Relaxed structures from a DFT study of O2 adsorbed on Ir(111) precovered with 9.7 O per nm²

They can include metastable forms and reference structures, such as a clean host or a free molecule. Learned potentials proposed many of the starting structures, and made any amorphous part.

A slab (Ir96O12), relaxed in rev-vdW-DF2 with the first 64 atoms held:
108
Lattice="10.9144 0 0 -5.4572 9.4522 0 0 0 27.5" pbc="T T F"
Ir 1.364 0.788 6
Ir 4.093 0.788 6
Ir 6.822 0.788 6
Ir 9.55 0.788 6
Ir 0 3.151 6
Ir 2.729 3.151 6
Ir 5.457 3.151 6
Ir 8.186 3.151 6
Ir -1.364 5.514 6
Ir 1.364 5.514 6
Ir 4.093 5.514 6
Ir 6.822 5.514 6
Ir -2.729 7.877 6
Ir 0 7.877 6
Ir 2.729 7.877 6
Ir 5.457 7.877 6
Ir 0 0 8.228
Ir 2.729 0 8.228
Ir 5.457 0 8.228
Ir 8.186 0 8.228
Ir -1.364 2.363 8.228
Ir 1.364 2.363 8.228
Ir 4.093 2.363 8.228
Ir 6.822 2.363 8.228
Ir -2.729 4.726 8.228
Ir 0 4.726 8.228
Ir 2.729 4.726 8.228
Ir 5.457 4.726 8.228
Ir -4.093 7.089 8.228
Ir -1.364 7.089 8.228
Ir 1.364 7.089 8.228
Ir 4.093 7.089 8.228
Ir 0 1.575 10.456
Ir 2.729 1.575 10.456
Ir 5.457 1.575 10.456
Ir 8.186 1.575 10.456
Ir -1.364 3.938 10.456
Ir 1.364 3.938 10.456
Ir 4.093 3.938 10.456
Ir 6.822 3.938 10.456
Ir -2.729 6.301 10.456
Ir 0 6.301 10.456
Ir 2.729 6.301 10.456
Ir 5.457 6.301 10.456
Ir -4.093 8.665 10.456
Ir -1.364 8.665 10.456
Ir 1.364 8.665 10.456
Ir 4.093 8.665 10.456
Ir 1.364 0.788 12.684
Ir 4.093 0.788 12.684
Ir 6.822 0.788 12.684
Ir 9.55 0.788 12.684
Ir 0 3.151 12.684
Ir 2.729 3.151 12.684
Ir 5.457 3.151 12.684
Ir 8.186 3.151 12.684
Ir -1.364 5.514 12.684
Ir 1.364 5.514 12.684
Ir 4.093 5.514 12.684
Ir 6.822 5.514 12.684
Ir -2.729 7.877 12.684
Ir 0 7.877 12.684
Ir 2.729 7.877 12.684
Ir 5.457 7.877 12.684
Ir 5.44 0.007 14.919
Ir -1.372 2.377 14.901
Ir 1.348 2.365 14.915
Ir 4.086 2.355 14.927
Ir 6.83 2.351 14.882
Ir 2.725 4.702 14.92
Ir 5.47 4.729 14.898
Ir 8.176 4.736 14.914
Ir -1.345 7.08 14.874
Ir 1.377 7.076 14.929
Ir 4.079 7.101 14.899
Ir 6.827 7.064 14.9
Ir -5.429 9.438 14.876
Ir -2.72 9.442 14.922
Ir 2.732 9.447 14.923
Ir 0.022 4.718 14.958
Ir 0.013 1.534 17.053
Ir 2.728 1.565 17.14
Ir 4.074 3.914 17.123
Ir 2.795 6.355 17.14
Ir 1.407 8.618 17.145
Ir -4.053 8.698 17.132
Ir 5.401 1.568 17.175
Ir 8.206 1.592 17.211
Ir -1.313 3.923 17.157
Ir 6.806 3.985 17.182
Ir -2.793 6.282 17.181
Ir -0.059 6.314 17.19
Ir 5.506 6.259 17.155
Ir -1.379 8.72 17.173
Ir 4.074 8.664 17.154
Ir 1.368 3.758 17.274
O 1.415 5.492 18.329
O 6.793 0.746 18.412
O 8.207 3.187 18.44
O -1.391 5.481 18.45
O 4.099 5.494 18.436
O 0.013 7.921 18.435
O 5.473 7.885 18.399
O 9.663 0.801 18.456
O 5.401 3.139 18.459
O -2.744 7.922 18.465
O 2.437 1.911 19.07
O 1.672 3.055 19.148

A slab (Ir96O12), relaxed in rev-vdW-DF2 with the first 64 atoms held:
108
Lattice="10.9144 0 0 -5.4572 9.4522 0 0 0 27.5" pbc="T T F"
Ir 1.364 0.788 6
Ir 4.093 0.788 6
Ir 6.822 0.788 6
Ir 9.55 0.788 6
Ir 0 3.151 6
Ir 2.729 3.151 6
Ir 5.457 3.151 6
Ir 8.186 3.151 6
Ir -1.364 5.514 6
Ir 1.364 5.514 6
Ir 4.093 5.514 6
Ir 6.822 5.514 6
Ir -2.729 7.877 6
Ir 0 7.877 6
Ir 2.729 7.877 6
Ir 5.457 7.877 6
Ir 0 0 8.228
Ir 2.729 0 8.228
Ir 5.457 0 8.228
Ir 8.186 0 8.228
Ir -1.364 2.363 8.228
Ir 1.364 2.363 8.228
Ir 4.093 2.363 8.228
Ir 6.822 2.363 8.228
Ir -2.729 4.726 8.228
Ir 0 4.726 8.228
Ir 2.729 4.726 8.228
Ir 5.457 4.726 8.228
Ir -4.093 7.089 8.228
Ir -1.364 7.089 8.228
Ir 1.364 7.089 8.228
Ir 4.093 7.089 8.228
Ir 0 1.575 10.456
Ir 2.729 1.575 10.456
Ir 5.457 1.575 10.456
Ir 8.186 1.575 10.456
Ir -1.364 3.938 10.456
Ir 1.364 3.938 10.456
Ir 4.093 3.938 10.456
Ir 6.822 3.938 10.456
Ir -2.729 6.301 10.456
Ir 0 6.301 10.456
Ir 2.729 6.301 10.456
Ir 5.457 6.301 10.456
Ir -4.093 8.665 10.456
Ir -1.364 8.665 10.456
Ir 1.364 8.665 10.456
Ir 4.093 8.665 10.456
Ir 1.364 0.788 12.684
Ir 4.093 0.788 12.684
Ir 6.822 0.788 12.684
Ir 9.55 0.788 12.684
Ir 0 3.151 12.684
Ir 2.729 3.151 12.684
Ir 5.457 3.151 12.684
Ir 8.186 3.151 12.684
Ir -1.364 5.514 12.684
Ir 1.364 5.514 12.684
Ir 4.093 5.514 12.684
Ir 6.822 5.514 12.684
Ir -2.729 7.877 12.684
Ir 0 7.877 12.684
Ir 2.729 7.877 12.684
Ir 5.457 7.877 12.684
Ir 2.732 0.004 14.937
Ir 5.454 -0.001 14.933
Ir 1.346 2.349 14.88
Ir -1.372 2.382 14.903
Ir 4.081 2.354 14.925
Ir 6.831 2.355 14.881
Ir 0.009 4.722 14.939
Ir 2.718 4.714 14.924
Ir 5.472 4.735 14.895
Ir 8.173 4.742 14.915
Ir -1.362 7.09 14.853
Ir 1.366 7.077 14.928
Ir 4.091 7.101 14.886
Ir 6.828 7.068 14.91
Ir -5.442 9.431 14.904
Ir 2.729 9.45 14.934
Ir 0.016 1.584 17.046
Ir 4.087 3.921 17.096
Ir -4.038 8.721 17.149
Ir 2.699 1.617 17.155
Ir 5.383 1.589 17.161
Ir 8.218 1.608 17.218
Ir -1.292 3.946 17.153
Ir 1.389 3.878 17.156
Ir 6.821 4 17.183
Ir 0.025 6.245 17.18
Ir 2.712 6.209 17.162
Ir -2.745 6.288 17.199
Ir 5.512 6.259 17.187
Ir 1.337 8.639 17.169
Ir -1.394 8.707 17.177
Ir 4.145 8.67 17.213
O 6.767 0.792 18.404
O 5.395 3.145 18.442
O 8.219 3.213 18.437
O 4.066 5.444 18.443
O 2.716 7.81 18.399
O -0.026 7.854 18.427
O 5.539 7.87 18.432
O 9.709 0.873 18.478
O -1.317 5.48 18.469
O -2.728 7.932 18.47
O 2.391 2.143 19.054
O 1.693 3.354 19.053

A slab (Ir96O12), relaxed in rev-vdW-DF2 with the first 64 atoms held:
108
Lattice="10.9144 0 0 -5.4572 9.4522 0 0 0 27.5" pbc="T T F"
Ir 1.364 0.788 6
Ir 4.093 0.788 6
Ir 6.822 0.788 6
Ir 9.55 0.788 6
Ir 0 3.151 6
Ir 2.729 3.151 6
Ir 5.457 3.151 6
Ir 8.186 3.151 6
Ir -1.364 5.514 6
Ir 1.364 5.514 6
Ir 4.093 5.514 6
Ir 6.822 5.514 6
Ir -2.729 7.877 6
Ir 0 7.877 6
Ir 2.729 7.877 6
Ir 5.457 7.877 6
Ir 0 0 8.228
Ir 2.729 0 8.228
Ir 5.457 0 8.228
Ir 8.186 0 8.228
Ir -1.364 2.363 8.228
Ir 1.364 2.363 8.228
Ir 4.093 2.363 8.228
Ir 6.822 2.363 8.228
Ir -2.729 4.726 8.228
Ir 0 4.726 8.228
Ir 2.729 4.726 8.228
Ir 5.457 4.726 8.228
Ir -4.093 7.089 8.228
Ir -1.364 7.089 8.228
Ir 1.364 7.089 8.228
Ir 4.093 7.089 8.228
Ir 0 1.575 10.456
Ir 2.729 1.575 10.456
Ir 5.457 1.575 10.456
Ir 8.186 1.575 10.456
Ir -1.364 3.938 10.456
Ir 1.364 3.938 10.456
Ir 4.093 3.938 10.456
Ir 6.822 3.938 10.456
Ir -2.729 6.301 10.456
Ir 0 6.301 10.456
Ir 2.729 6.301 10.456
Ir 5.457 6.301 10.456
Ir -4.093 8.665 10.456
Ir -1.364 8.665 10.456
Ir 1.364 8.665 10.456
Ir 4.093 8.665 10.456
Ir 1.364 0.788 12.684
Ir 4.093 0.788 12.684
Ir 6.822 0.788 12.684
Ir 9.55 0.788 12.684
Ir 0 3.151 12.684
Ir 2.729 3.151 12.684
Ir 5.457 3.151 12.684
Ir 8.186 3.151 12.684
Ir -1.364 5.514 12.684
Ir 1.364 5.514 12.684
Ir 4.093 5.514 12.684
Ir 6.822 5.514 12.684
Ir -2.729 7.877 12.684
Ir 0 7.877 12.684
Ir 2.729 7.877 12.684
Ir 5.457 7.877 12.684
Ir 0.02 0.013 14.916
Ir 2.726 0.002 14.939
Ir 5.436 0.022 14.904
Ir -1.347 2.353 14.881
Ir 4.08 2.374 14.908
Ir 6.833 2.359 14.919
Ir -2.704 4.734 14.901
Ir -0.013 4.731 14.912
Ir 2.705 4.708 14.873
Ir 5.484 4.727 14.898
Ir -1.358 7.076 14.896
Ir 1.384 7.082 14.878
Ir 4.095 7.086 14.933
Ir 6.809 7.099 14.907
Ir 2.725 9.45 14.915
Ir 1.373 2.35 14.973
Ir 5.463 1.575 17.119
Ir 4.102 3.941 17.052
Ir 6.814 3.878 17.116
Ir -1.334 8.701 17.124
Ir 1.362 8.678 17.089
Ir 8.115 1.52 17.164
Ir -0.056 1.599 17.227
Ir 1.407 3.922 17.167
Ir -1.358 3.995 17.174
Ir -2.629 6.266 17.173
Ir -0.015 6.308 17.171
Ir 2.725 6.323 17.16
Ir 5.448 6.254 17.189
Ir -4.072 8.624 17.209
Ir 3.971 8.651 17.159
Ir 2.888 1.682 17.287
O 1.428 0.816 18.37
O 8.136 3.103 18.427
O 4.072 5.399 18.449
O 1.379 5.529 18.441
O 6.867 5.455 18.406
O -2.642 7.863 18.448
O 5.364 7.875 18.402
O 0.07 7.97 18.448
O 9.439 0.737 18.475
O 0.012 3.207 18.463
O 5.052 1.659 19.054
O 3.682 1.758 19.156

A slab (Ir96O12), relaxed in rev-vdW-DF2 with the first 64 atoms held:
108
Lattice="10.9144 0 0 -5.4572 9.4522 0 0 0 27.5" pbc="T T F"
Ir 1.364 0.788 6
Ir 4.093 0.788 6
Ir 6.822 0.788 6
Ir 9.55 0.788 6
Ir 0 3.151 6
Ir 2.729 3.151 6
Ir 5.457 3.151 6
Ir 8.186 3.151 6
Ir -1.364 5.514 6
Ir 1.364 5.514 6
Ir 4.093 5.514 6
Ir 6.822 5.514 6
Ir -2.729 7.877 6
Ir 0 7.877 6
Ir 2.729 7.877 6
Ir 5.457 7.877 6
Ir 0 0 8.228
Ir 2.729 0 8.228
Ir 5.457 0 8.228
Ir 8.186 0 8.228
Ir -1.364 2.363 8.228
Ir 1.364 2.363 8.228
Ir 4.093 2.363 8.228
Ir 6.822 2.363 8.228
Ir -2.729 4.726 8.228
Ir 0 4.726 8.228
Ir 2.729 4.726 8.228
Ir 5.457 4.726 8.228
Ir -4.093 7.089 8.228
Ir -1.364 7.089 8.228
Ir 1.364 7.089 8.228
Ir 4.093 7.089 8.228
Ir 0 1.575 10.456
Ir 2.729 1.575 10.456
Ir 5.457 1.575 10.456
Ir 8.186 1.575 10.456
Ir -1.364 3.938 10.456
Ir 1.364 3.938 10.456
Ir 4.093 3.938 10.456
Ir 6.822 3.938 10.456
Ir -2.729 6.301 10.456
Ir 0 6.301 10.456
Ir 2.729 6.301 10.456
Ir 5.457 6.301 10.456
Ir -4.093 8.665 10.456
Ir -1.364 8.665 10.456
Ir 1.364 8.665 10.456
Ir 4.093 8.665 10.456
Ir 1.364 0.788 12.684
Ir 4.093 0.788 12.684
Ir 6.822 0.788 12.684
Ir 9.55 0.788 12.684
Ir 0 3.151 12.684
Ir 2.729 3.151 12.684
Ir 5.457 3.151 12.684
Ir 8.186 3.151 12.684
Ir -1.364 5.514 12.684
Ir 1.364 5.514 12.684
Ir 4.093 5.514 12.684
Ir 6.822 5.514 12.684
Ir -2.729 7.877 12.684
Ir 0 7.877 12.684
Ir 2.729 7.877 12.684
Ir 5.457 7.877 12.684
Ir 2.747 0.016 14.908
Ir 8.172 0.005 14.907
Ir 1.35 2.347 14.875
Ir -1.372 2.382 14.904
Ir 4.087 2.358 14.93
Ir 6.837 2.37 14.915
Ir 0.011 4.718 14.932
Ir 2.72 4.711 14.919
Ir 5.47 4.717 14.875
Ir 8.178 4.736 14.92
Ir -1.376 7.081 14.888
Ir 1.368 7.08 14.934
Ir 4.109 7.097 14.918
Ir 6.822 7.068 14.916
Ir -0.005 9.448 14.927
Ir 5.469 9.429 14.884
Ir 0.026 1.548 17.029
Ir 2.696 1.614 17.145
Ir 1.39 3.87 17.149
Ir 4.076 3.927 17.114
Ir 2.711 6.214 17.13
Ir -4.075 8.719 17.089
Ir 5.373 1.565 17.163
Ir 8.237 1.56 17.235
Ir -1.264 3.933 17.165
Ir 0.049 6.248 17.159
Ir 5.44 6.356 17.185
Ir -1.409 8.735 17.169
Ir 1.351 8.664 17.171
Ir 4.243 8.669 17.16
Ir 6.824 3.945 17.267
Ir -2.711 6.34 17.267
O 2.798 7.846 18.345
O 6.768 0.787 18.425
O 4.035 5.474 18.445
O -0.023 7.849 18.411
O 9.732 0.784 18.48
O 5.348 3.098 18.454
O 8.313 3.156 18.456
O -1.25 5.469 18.477
O 6.766 5.573 18.482
O -2.794 8.034 18.483
O 2.383 2.121 19.047
O 1.685 3.33 19.046

A slab (Ir96O12), relaxed in rev-vdW-DF2 with the first 64 atoms held:
108
Lattice="10.9144 0 0 -5.4572 9.4522 0 0 0 27.5" pbc="T T F"
Ir 1.364 0.788 6
Ir 4.093 0.788 6
Ir 6.822 0.788 6
Ir 9.55 0.788 6
Ir 0 3.151 6
Ir 2.729 3.151 6
Ir 5.457 3.151 6
Ir 8.186 3.151 6
Ir -1.364 5.514 6
Ir 1.364 5.514 6
Ir 4.093 5.514 6
Ir 6.822 5.514 6
Ir -2.729 7.877 6
Ir 0 7.877 6
Ir 2.729 7.877 6
Ir 5.457 7.877 6
Ir 0 0 8.228
Ir 2.729 0 8.228
Ir 5.457 0 8.228
Ir 8.186 0 8.228
Ir -1.364 2.363 8.228
Ir 1.364 2.363 8.228
Ir 4.093 2.363 8.228
Ir 6.822 2.363 8.228
Ir -2.729 4.726 8.228
Ir 0 4.726 8.228
Ir 2.729 4.726 8.228
Ir 5.457 4.726 8.228
Ir -4.093 7.089 8.228
Ir -1.364 7.089 8.228
Ir 1.364 7.089 8.228
Ir 4.093 7.089 8.228
Ir 0 1.575 10.456
Ir 2.729 1.575 10.456
Ir 5.457 1.575 10.456
Ir 8.186 1.575 10.456
Ir -1.364 3.938 10.456
Ir 1.364 3.938 10.456
Ir 4.093 3.938 10.456
Ir 6.822 3.938 10.456
Ir -2.729 6.301 10.456
Ir 0 6.301 10.456
Ir 2.729 6.301 10.456
Ir 5.457 6.301 10.456
Ir -4.093 8.665 10.456
Ir -1.364 8.665 10.456
Ir 1.364 8.665 10.456
Ir 4.093 8.665 10.456
Ir 1.364 0.788 12.684
Ir 4.093 0.788 12.684
Ir 6.822 0.788 12.684
Ir 9.55 0.788 12.684
Ir 0 3.151 12.684
Ir 2.729 3.151 12.684
Ir 5.457 3.151 12.684
Ir 8.186 3.151 12.684
Ir -1.364 5.514 12.684
Ir 1.364 5.514 12.684
Ir 4.093 5.514 12.684
Ir 6.822 5.514 12.684
Ir -2.729 7.877 12.684
Ir 0 7.877 12.684
Ir 2.729 7.877 12.684
Ir 5.457 7.877 12.684
Ir 0.018 0.009 14.891
Ir 2.729 0.002 14.925
Ir 5.442 -0.001 14.886
Ir 1.354 2.361 14.933
Ir 4.111 2.378 14.914
Ir 6.821 2.375 14.928
Ir 9.533 2.377 14.921
Ir -2.714 4.741 14.909
Ir 2.713 4.715 14.875
Ir 5.45 4.725 14.924
Ir -1.344 7.09 14.905
Ir 1.379 7.096 14.907
Ir 4.071 7.098 14.904
Ir 6.798 7.074 14.876
Ir 2.727 9.441 14.896
Ir -0.011 4.714 14.956
Ir 0.021 1.494 17.142
Ir 2.675 1.561 17.143
Ir 8.191 1.607 17.126
Ir 6.825 3.952 17.14
Ir -2.766 6.304 17.058
Ir 5.48 6.268 17.137
Ir 5.496 1.637 17.177
Ir 4.158 3.935 17.175
Ir 1.414 3.982 17.187
Ir -0.031 6.259 17.151
Ir 2.756 6.371 17.182
Ir -1.348 8.636 17.207
Ir 4.039 8.648 17.154
Ir -4.073 8.689 17.157
Ir 1.419 8.661 17.183
Ir -1.505 4.018 17.265
O -0.032 3.118 18.334
O 4.085 0.837 18.407
O 9.542 0.794 18.441
O 2.773 3.12 18.432
O 1.358 5.554 18.449
O 0.03 7.835 18.436
O 5.467 7.874 18.406
O 6.851 0.842 18.46
O 4.154 5.51 18.464
O -2.766 7.769 18.451
O 7.273 4.034 19.067
O -2.269 4.135 19.144

A slab (Ir96O12, net moment 2 μB), relaxed in rev-vdW-DF2 with the first 64 atoms held:
108
Lattice="10.9144 0 0 -5.4572 9.4522 0 0 0 27.5" pbc="T T F"
Ir 1.364 0.788 6
Ir 4.093 0.788 6
Ir 6.822 0.788 6
Ir 9.55 0.788 6
Ir 0 3.151 6
Ir 2.729 3.151 6
Ir 5.457 3.151 6
Ir 8.186 3.151 6
Ir -1.364 5.514 6
Ir 1.364 5.514 6
Ir 4.093 5.514 6
Ir 6.822 5.514 6
Ir -2.729 7.877 6
Ir 0 7.877 6
Ir 2.729 7.877 6
Ir 5.457 7.877 6
Ir 0 0 8.228
Ir 2.729 0 8.228
Ir 5.457 0 8.228
Ir 8.186 0 8.228
Ir -1.364 2.363 8.228
Ir 1.364 2.363 8.228
Ir 4.093 2.363 8.228
Ir 6.822 2.363 8.228
Ir -2.729 4.726 8.228
Ir 0 4.726 8.228
Ir 2.729 4.726 8.228
Ir 5.457 4.726 8.228
Ir -4.093 7.089 8.228
Ir -1.364 7.089 8.228
Ir 1.364 7.089 8.228
Ir 4.093 7.089 8.228
Ir 0 1.575 10.456
Ir 2.729 1.575 10.456
Ir 5.457 1.575 10.456
Ir 8.186 1.575 10.456
Ir -1.364 3.938 10.456
Ir 1.364 3.938 10.456
Ir 4.093 3.938 10.456
Ir 6.822 3.938 10.456
Ir -2.729 6.301 10.456
Ir 0 6.301 10.456
Ir 2.729 6.301 10.456
Ir 5.457 6.301 10.456
Ir -4.093 8.665 10.456
Ir -1.364 8.665 10.456
Ir 1.364 8.665 10.456
Ir 4.093 8.665 10.456
Ir 1.364 0.788 12.684
Ir 4.093 0.788 12.684
Ir 6.822 0.788 12.684
Ir 9.55 0.788 12.684
Ir 0 3.151 12.684
Ir 2.729 3.151 12.684
Ir 5.457 3.151 12.684
Ir 8.186 3.151 12.684
Ir -1.364 5.514 12.684
Ir 1.364 5.514 12.684
Ir 4.093 5.514 12.684
Ir 6.822 5.514 12.684
Ir -2.729 7.877 12.684
Ir 0 7.877 12.684
Ir 2.729 7.877 12.684
Ir 5.457 7.877 12.684
Ir 0.002 0.001 14.847
Ir -2.727 4.727 14.847
Ir 5.457 0.002 14.859
Ir 1.368 2.359 14.92
Ir 4.111 2.375 14.914
Ir 6.819 2.361 14.943
Ir 9.538 2.356 14.884
Ir 0.004 4.719 14.924
Ir 2.728 4.728 14.859
Ir 5.456 4.719 14.947
Ir -1.36 7.085 14.92
Ir 1.383 7.101 14.914
Ir 4.091 7.087 14.942
Ir 6.809 7.082 14.884
Ir -2.724 9.445 14.924
Ir 2.727 9.445 14.947
Ir 2.634 1.515 17.148
Ir 0.026 1.574 17.105
Ir -1.346 3.951 17.107
Ir -0.095 6.241 17.148
Ir -2.703 6.3 17.105
Ir -4.075 8.677 17.108
Ir 5.441 1.599 17.198
Ir 8.208 1.587 17.21
Ir 1.293 3.877 17.173
Ir 4.106 3.894 17.201
Ir 6.811 3.924 17.189
Ir 2.713 6.325 17.195
Ir 5.479 6.313 17.21
Ir -1.436 8.603 17.173
Ir 1.378 8.62 17.198
Ir 4.082 8.65 17.186
O 4.03 0.757 18.419
O 9.648 0.815 18.443
O 2.681 3.091 18.435
O 1.302 5.484 18.418
O 6.919 5.542 18.444
O -0.047 7.818 18.435
O 5.533 7.945 18.45
O 6.803 0.763 18.459
O 8.263 3.218 18.45
O 4.074 5.489 18.459
O 2.736 7.886 20.441
O 1.826 7.325 21.027

A slab (Ir96O12, net moment 2 μB), relaxed in rev-vdW-DF2 with the first 64 atoms held:
108
Lattice="10.9144 0 0 -5.4572 9.4522 0 0 0 27.5" pbc="T T F"
Ir 1.364 0.788 6
Ir 4.093 0.788 6
Ir 6.822 0.788 6
Ir 9.55 0.788 6
Ir 0 3.151 6
Ir 2.729 3.151 6
Ir 5.457 3.151 6
Ir 8.186 3.151 6
Ir -1.364 5.514 6
Ir 1.364 5.514 6
Ir 4.093 5.514 6
Ir 6.822 5.514 6
Ir -2.729 7.877 6
Ir 0 7.877 6
Ir 2.729 7.877 6
Ir 5.457 7.877 6
Ir 0 0 8.228
Ir 2.729 0 8.228
Ir 5.457 0 8.228
Ir 8.186 0 8.228
Ir -1.364 2.363 8.228
Ir 1.364 2.363 8.228
Ir 4.093 2.363 8.228
Ir 6.822 2.363 8.228
Ir -2.729 4.726 8.228
Ir 0 4.726 8.228
Ir 2.729 4.726 8.228
Ir 5.457 4.726 8.228
Ir -4.093 7.089 8.228
Ir -1.364 7.089 8.228
Ir 1.364 7.089 8.228
Ir 4.093 7.089 8.228
Ir 0 1.575 10.456
Ir 2.729 1.575 10.456
Ir 5.457 1.575 10.456
Ir 8.186 1.575 10.456
Ir -1.364 3.938 10.456
Ir 1.364 3.938 10.456
Ir 4.093 3.938 10.456
Ir 6.822 3.938 10.456
Ir -2.729 6.301 10.456
Ir 0 6.301 10.456
Ir 2.729 6.301 10.456
Ir 5.457 6.301 10.456
Ir -4.093 8.664 10.456
Ir -1.364 8.664 10.456
Ir 1.364 8.664 10.456
Ir 4.093 8.664 10.456
Ir 1.364 0.788 12.684
Ir 4.093 0.788 12.684
Ir 6.822 0.788 12.684
Ir 9.55 0.788 12.684
Ir 0 3.151 12.684
Ir 2.729 3.151 12.684
Ir 5.457 3.151 12.684
Ir 8.186 3.151 12.684
Ir -1.364 5.514 12.684
Ir 1.364 5.514 12.684
Ir 4.093 5.514 12.684
Ir 6.822 5.514 12.684
Ir -2.729 7.877 12.684
Ir 0 7.877 12.684
Ir 2.729 7.877 12.684
Ir 5.457 7.877 12.684
Ir 0.002 0.001 14.847
Ir -2.727 4.727 14.847
Ir 5.457 0.002 14.859
Ir 1.368 2.359 14.92
Ir 4.112 2.375 14.915
Ir 6.819 2.361 14.943
Ir 9.538 2.356 14.884
Ir 0.004 4.719 14.924
Ir 2.728 4.728 14.859
Ir 5.456 4.719 14.948
Ir -1.36 7.085 14.92
Ir 1.383 7.101 14.914
Ir 4.091 7.087 14.942
Ir 6.81 7.082 14.884
Ir -2.724 9.445 14.924
Ir 2.727 9.446 14.947
Ir 2.634 1.515 17.148
Ir 0.026 1.574 17.105
Ir -1.346 3.951 17.108
Ir -0.095 6.241 17.148
Ir -2.703 6.3 17.105
Ir -4.075 8.677 17.108
Ir 5.441 1.599 17.198
Ir 8.208 1.587 17.21
Ir 1.293 3.877 17.173
Ir 4.106 3.893 17.201
Ir 6.811 3.924 17.189
Ir 2.713 6.324 17.195
Ir 5.479 6.313 17.21
Ir -1.435 8.603 17.173
Ir 1.378 8.62 17.199
Ir 4.083 8.65 17.186
O 4.03 0.757 18.419
O 9.648 0.815 18.444
O 2.681 3.091 18.436
O 1.302 5.484 18.418
O 6.919 5.543 18.444
O -0.047 7.818 18.435
O 6.803 0.763 18.459
O 8.263 3.218 18.451
O 4.075 5.489 18.459
O 5.533 7.945 18.45
O 2.724 7.848 20.443
O 1.837 7.253 21.032

A slab (Ir96O10), relaxed in rev-vdW-DF2 with the first 64 atoms held:
106
Lattice="10.9144 0 0 -5.4572 9.4522 0 0 0 27.5" pbc="T T F"
Ir 1.364 0.788 6
Ir 4.093 0.788 6
Ir 6.822 0.788 6
Ir 9.55 0.788 6
Ir 0 3.151 6
Ir 2.729 3.151 6
Ir 5.457 3.151 6
Ir 8.186 3.151 6
Ir -1.364 5.514 6
Ir 1.364 5.514 6
Ir 4.093 5.514 6
Ir 6.822 5.514 6
Ir -2.729 7.877 6
Ir 0 7.877 6
Ir 2.729 7.877 6
Ir 5.457 7.877 6
Ir 0 0 8.228
Ir 2.729 0 8.228
Ir 5.457 0 8.228
Ir 8.186 0 8.228
Ir -1.364 2.363 8.228
Ir 1.364 2.363 8.228
Ir 4.093 2.363 8.228
Ir 6.822 2.363 8.228
Ir -2.729 4.726 8.228
Ir 0 4.726 8.228
Ir 2.729 4.726 8.228
Ir 5.457 4.726 8.228
Ir -4.093 7.089 8.228
Ir -1.364 7.089 8.228
Ir 1.364 7.089 8.228
Ir 4.093 7.089 8.228
Ir 0 1.575 10.456
Ir 2.729 1.575 10.456
Ir 5.457 1.575 10.456
Ir 8.186 1.575 10.456
Ir -1.364 3.938 10.456
Ir 1.364 3.938 10.456
Ir 4.093 3.938 10.456
Ir 6.822 3.938 10.456
Ir -2.729 6.301 10.456
Ir 0 6.301 10.456
Ir 2.729 6.301 10.456
Ir 5.457 6.301 10.456
Ir -4.093 8.665 10.456
Ir -1.364 8.665 10.456
Ir 1.364 8.665 10.456
Ir 4.093 8.665 10.456
Ir 1.364 0.788 12.684
Ir 4.093 0.788 12.684
Ir 6.822 0.788 12.684
Ir 9.55 0.788 12.684
Ir 0 3.151 12.684
Ir 2.729 3.151 12.684
Ir 5.457 3.151 12.684
Ir 8.186 3.151 12.684
Ir -1.364 5.514 12.684
Ir 1.364 5.514 12.684
Ir 4.093 5.514 12.684
Ir 6.822 5.514 12.684
Ir -2.729 7.877 12.684
Ir 0 7.877 12.684
Ir 2.729 7.877 12.684
Ir 5.457 7.877 12.684
Ir 5.456 0 14.937
Ir 8.19 0 14.933
Ir -1.371 2.375 14.911
Ir 1.35 2.351 14.876
Ir 4.108 2.372 14.908
Ir 6.834 2.354 14.886
Ir -0.014 4.736 14.908
Ir 2.746 4.731 14.905
Ir 5.474 4.737 14.911
Ir 8.168 4.735 14.922
Ir -1.368 7.088 14.854
Ir 1.368 7.079 14.931
Ir 4.088 7.107 14.891
Ir 6.82 7.065 14.92
Ir -2.726 9.43 14.907
Ir 5.467 9.433 14.911
Ir 0.086 1.624 17.114
Ir 2.689 1.597 17.053
Ir 1.365 3.884 17.053
Ir 5.364 1.585 17.164
Ir 8.224 1.614 17.212
Ir -1.292 3.942 17.159
Ir 4.022 3.887 17.156
Ir 6.799 3.994 17.184
Ir 0.021 6.236 17.175
Ir 2.7 6.196 17.163
Ir 5.496 6.248 17.186
Ir -2.758 6.28 17.205
Ir 1.341 8.642 17.165
Ir -4.044 8.726 17.157
Ir -1.403 8.708 17.172
Ir 4.153 8.673 17.206
O 6.766 0.796 18.395
O 8.213 3.214 18.433
O 2.718 7.81 18.391
O -0.032 7.852 18.412
O 5.533 7.866 18.431
O 9.721 0.881 18.464
O 5.388 3.142 18.455
O 4.058 5.443 18.457
O -1.325 5.481 18.472
O -2.731 7.925 18.471
